Relaxed structures from a DFT study of the step O-H* + SiMe3(OEt) → O-SiMe3* + EtOH on amorphous SiO2 with 4.1 OH per nm²

They can include metastable forms, forms that only their symmetry keeps from distorting, and reference structures, such as a clean host or a free molecule. Many lattices were held, and may come from another functional. Learned potentials proposed many of the starting structures, and made any amorphous part.

A slab (3 C, 20 H, 60 O and 30 Si atoms), relaxed in r2SCAN+rVV10 with the first 34 atoms held:
113
Lattice="12.0481 0 0 -0.1842 12.0409 0 0 0 23" pbc="T T F"
H 6.495 8.504 4.75
H 5.891 4.253 4.939
H 1.397 2.37 4.971
H 11.44 11.547 4.986
O 0.269 11.59 5.368
O 0.771 2.226 5.683
O 8.161 3.645 5.842
H 10.634 4.226 5.962
Si 6.606 3.958 6.186
Si 6.571 8.685 6.199
Si 0.771 0.764 6.404
O 7.192 10.182 6.494
H 2.94 4.14 6.634
Si 9.444 3.98 6.777
O 7.549 7.546 6.842
O 5.076 8.57 6.836
O 5.941 2.668 6.898
O 2.237 0.405 6.96
O 6.488 5.182 7.231
O 9.145 0.083 7.454
O 11.695 0.874 7.534
O 9.067 5.368 7.56
O 3.884 10.753 7.625
O 9.703 2.679 7.701
Si 7.654 6.183 7.718
Si 7.948 10.878 7.75
Si 3.326 0.06 8.096
Si 10.2 1.178 8.051
Si 4.285 9.267 8.062
O 8.806 9.659 8.397
O 2.968 8.441 8.585
O 6.863 11.426 8.851
O 5.329 9.28 9.312
O 2.308 11.819 9.435
Si 3.012 4.292 8.081
O 2.994 5.888 8.219
O 4.472 1.165 8.412
Si 5.367 2.517 8.422
O 4.385 3.751 8.74
O 1.805 3.58 8.901
O 7.318 6.419 9.285
Si 2.847 7.023 9.328
O 6.531 2.626 9.564
O 10.357 1.094 9.653
O 1.407 6.806 10.046
Si 9.2 9.468 9.962
O 10.693 9.985 10.224
O 11.732 3.279 10.313
O 4.136 7.028 10.329
Si 1.302 3.312 10.421
O 9.05 3.179 10.534
O 9.003 7.956 10.463
Si 7.113 11.49 10.454
Si 10.459 2.358 10.671
Si 7.655 7.081 10.715
Si 4.962 8.401 10.661
O 7.977 0.86 10.776
Si 7.616 2.431 10.762
Si 2.014 0.285 10.892
O 8.185 10.359 10.855
O 1.954 1.918 10.974
O 0.335 11.787 11.118
O 6.409 8 11.242
O 1.703 4.579 11.386
Si 1.181 6.123 11.507
Si 11.444 10.557 11.534
O 5.871 11.33 11.479
O 3.968 9.259 11.599
O 7.937 6.043 11.915
O 2.77 11.63 12.019
O 11.718 6.149 12.112
O 0.267 9.305 12.066
O 10.737 1.81 12.16
O 7.143 2.745 12.278
O 1.976 7.16 12.492
O 10.37 11.18 12.606
Si 3.376 10.284 12.706
Si 1.185 8.46 13.109
Si 5.962 11.275 13.132
Si 10.315 0.655 13.203
H 8.003 10.364 13.18
O 8.761 0.902 13.547
Si 8.252 6.458 13.47
O 9.706 7.206 13.473
Si 7.411 1.836 13.627
Si 11.201 6.626 13.601
O 2.286 9.51 13.634
O 7.139 10.247 13.597
O 6.245 0.722 13.72
O 4.578 10.68 13.69
H 7.019 8.315 13.886
H 0.786 2.893 13.959
O 7.115 7.379 14.123
H 2.02 4.154 14.157
O 0.141 7.807 14.167
O 8.399 5.107 14.369
O 11.274 0.863 14.493
O 11.177 5.375 14.615
C 1.305 3.518 14.689
H 9.316 4.959 14.659
H 7.611 3.69 14.807
O 7.378 2.747 14.935
H 11.253 0.208 15.193
H 1.885 2.852 15.336
Si 0.109 4.524 15.687
H 10.362 2.853 16.018
H 1.684 6.373 16.184
C 10.966 3.494 16.667
C 0.994 5.753 16.762
H 10.289 4.123 17.253
H 0.291 6.419 17.271
H 11.496 2.84 17.367
H 1.579 5.236 17.53

A slab (3 C, 20 H, 60 O and 30 Si atoms), relaxed in rev-vdW-DF2 with the first 34 atoms held:
113
Lattice="12.0481 0 0 -0.1842 12.0409 0 0 0 23" pbc="T T F"
H 6.495 8.504 4.75
H 5.891 4.253 4.939
H 1.397 2.37 4.971
H 11.44 11.547 4.986
O 0.269 11.59 5.368
O 0.771 2.226 5.683
O 8.161 3.645 5.842
H 10.634 4.226 5.962
Si 6.606 3.958 6.186
Si 6.571 8.685 6.199
Si 0.771 0.764 6.404
O 7.192 10.182 6.494
H 2.94 4.14 6.634
Si 9.444 3.98 6.777
O 7.549 7.546 6.842
O 5.076 8.57 6.836
O 5.941 2.668 6.898
O 2.237 0.405 6.96
O 6.488 5.182 7.231
O 9.145 0.083 7.454
O 11.695 0.874 7.534
O 9.067 5.368 7.56
O 3.884 10.753 7.625
O 9.703 2.679 7.701
Si 7.654 6.183 7.718
Si 7.948 10.878 7.75
Si 3.326 0.06 8.096
Si 10.2 1.178 8.051
Si 4.285 9.267 8.062
O 8.806 9.659 8.397
O 2.968 8.441 8.585
O 6.863 11.426 8.851
O 5.329 9.28 9.312
O 2.308 11.819 9.435
Si 2.995 4.289 8.083
O 2.925 5.895 8.21
O 4.477 1.169 8.432
Si 5.368 2.533 8.438
O 4.387 3.782 8.761
O 1.791 3.543 8.9
O 7.309 6.403 9.301
Si 2.825 7.023 9.346
O 6.536 2.649 9.586
O 10.358 1.093 9.669
Si 9.216 9.455 9.967
O 1.381 6.835 10.095
O 10.72 9.98 10.225
O 11.733 3.298 10.347
O 4.14 6.997 10.332
Si 1.314 3.307 10.446
O 9.032 7.93 10.474
Si 7.114 11.484 10.469
O 9.05 3.202 10.578
Si 10.46 2.359 10.704
Si 7.664 7.063 10.739
Si 4.961 8.389 10.671
O 7.978 0.862 10.815
Si 7.607 2.445 10.806
Si 2.038 0.278 10.917
O 8.196 10.347 10.875
O 1.983 1.919 11.016
O 0.351 11.781 11.165
O 6.418 8.003 11.269
O 1.738 4.579 11.411
O 5.869 11.309 11.509
Si 1.182 6.12 11.561
O 3.944 9.233 11.617
Si 11.449 10.54 11.568
O 7.937 6.024 11.958
O 0.261 9.269 12.107
O 2.812 11.636 12.053
O 10.756 1.807 12.203
O 11.713 6.123 12.183
O 7.116 2.762 12.328
O 1.995 7.141 12.567
O 10.356 11.157 12.645
Si 3.39 10.268 12.748
Si 1.187 8.448 13.178
H 8.052 10.343 13.194
Si 5.988 11.254 13.175
Si 10.32 0.647 13.252
Si 8.232 6.457 13.528
O 9.694 7.221 13.54
O 8.76 0.915 13.604
O 7.19 10.234 13.641
Si 7.393 1.847 13.688
Si 11.192 6.614 13.681
O 2.283 9.522 13.702
O 4.61 10.624 13.746
O 6.229 0.711 13.774
H 0.819 2.887 14.027
H 7.018 8.337 13.954
H 2.031 4.193 14.202
O 7.077 7.381 14.175
O 0.144 7.8 14.258
O 8.392 5.101 14.441
O 11.293 0.836 14.552
H 9.326 4.97 14.733
O 11.148 5.359 14.712
C 1.338 3.534 14.752
H 7.6 3.706 14.885
O 7.34 2.756 15.011
H 11.321 0.124 15.209
H 1.95 2.882 15.397
Si 0.128 4.514 15.78
H 10.415 2.785 16.136
H 1.683 6.405 16.267
C 11.009 3.454 16.779
C 1.006 5.764 16.855
H 10.316 4.077 17.368
H 0.291 6.418 17.381
H 11.57 2.82 17.486
H 1.614 5.247 17.617

A slab (3 C, 20 H, 60 O and 30 Si atoms), relaxed in PBEsol with the first 34 atoms held:
113
Lattice="12.0481 0 0 -0.1842 12.0409 0 0 0 23" pbc="T T F"
H 6.495 8.504 4.75
H 5.891 4.253 4.939
H 1.397 2.37 4.971
H 11.44 11.547 4.986
O 0.269 11.59 5.368
O 0.771 2.226 5.683
O 8.161 3.645 5.842
H 10.634 4.226 5.962
Si 6.606 3.958 6.186
Si 6.571 8.685 6.199
Si 0.771 0.764 6.404
O 7.192 10.182 6.494
H 2.94 4.14 6.634
Si 9.444 3.98 6.777
O 7.549 7.546 6.842
O 5.076 8.57 6.836
O 5.941 2.668 6.898
O 2.237 0.405 6.96
O 6.488 5.182 7.231
O 9.145 0.083 7.454
O 11.695 0.874 7.534
O 9.067 5.368 7.56
O 3.884 10.753 7.625
O 9.703 2.679 7.701
Si 7.654 6.183 7.718
Si 7.948 10.878 7.75
Si 3.326 0.06 8.096
Si 10.2 1.178 8.051
Si 4.285 9.267 8.062
O 8.806 9.659 8.397
O 2.968 8.441 8.585
O 6.863 11.426 8.851
O 5.329 9.28 9.312
O 2.308 11.819 9.435
Si 3.002 4.293 8.092
O 2.952 5.898 8.214
O 4.474 1.17 8.415
Si 5.367 2.529 8.43
O 4.391 3.775 8.761
O 1.797 3.567 8.917
O 7.323 6.402 9.3
Si 2.833 7.024 9.349
O 6.532 2.63 9.577
O 10.372 1.094 9.661
Si 9.206 9.465 9.97
O 1.392 6.813 10.093
O 10.706 9.984 10.244
O 11.734 3.304 10.345
O 4.135 7.01 10.344
O 9.052 3.199 10.549
Si 1.31 3.313 10.452
O 9.028 7.939 10.465
Si 7.117 11.487 10.466
Si 10.46 2.362 10.688
Si 7.667 7.073 10.734
Si 4.962 8.395 10.667
O 8.002 0.857 10.786
Si 7.618 2.432 10.779
Si 2.029 0.28 10.908
O 8.185 10.344 10.881
O 1.967 1.916 11.008
O 0.349 11.774 11.155
O 6.415 7.997 11.257
O 1.739 4.57 11.43
O 5.875 11.346 11.51
Si 1.203 6.117 11.567
O 3.972 9.251 11.622
Si 11.447 10.544 11.576
O 7.954 6.052 11.961
O 2.804 11.641 12.04
O 0.258 9.275 12.114
O 10.746 1.813 12.183
O 11.748 6.11 12.213
O 7.125 2.751 12.294
O 2.018 7.157 12.547
Si 3.397 10.286 12.736
O 10.378 11.169 12.664
Si 10.323 0.663 13.24
Si 1.204 8.454 13.162
H 8.041 10.406 13.226
Si 5.981 11.29 13.172
Si 8.267 6.502 13.519
O 9.738 7.239 13.525
O 8.756 0.897 13.576
O 7.167 10.254 13.638
Si 7.413 1.858 13.661
Si 11.225 6.625 13.697
O 2.296 9.529 13.683
O 4.598 10.672 13.74
O 6.237 0.74 13.784
H 7.074 8.408 13.925
O 7.137 7.452 14.162
O 0.185 7.803 14.261
H 2.023 4.338 14.447
O 8.416 5.151 14.442
O 11.276 0.898 14.542
H 0.974 2.886 14.508
H 9.357 5.041 14.738
H 7.679 3.755 14.794
O 11.146 5.397 14.758
O 7.406 2.805 14.952
C 1.405 3.705 15.107
H 11.342 0.181 15.191
H 2.084 3.254 15.852
Si 0.069 4.677 15.959
H 10.51 2.807 16.263
H 1.436 6.698 16.466
C 10.947 3.587 16.91
C 0.771 6.027 17.034
H 10.126 4.168 17.364
H -0.027 6.64 17.486
H 11.485 3.078 17.73
H 1.361 5.582 17.854
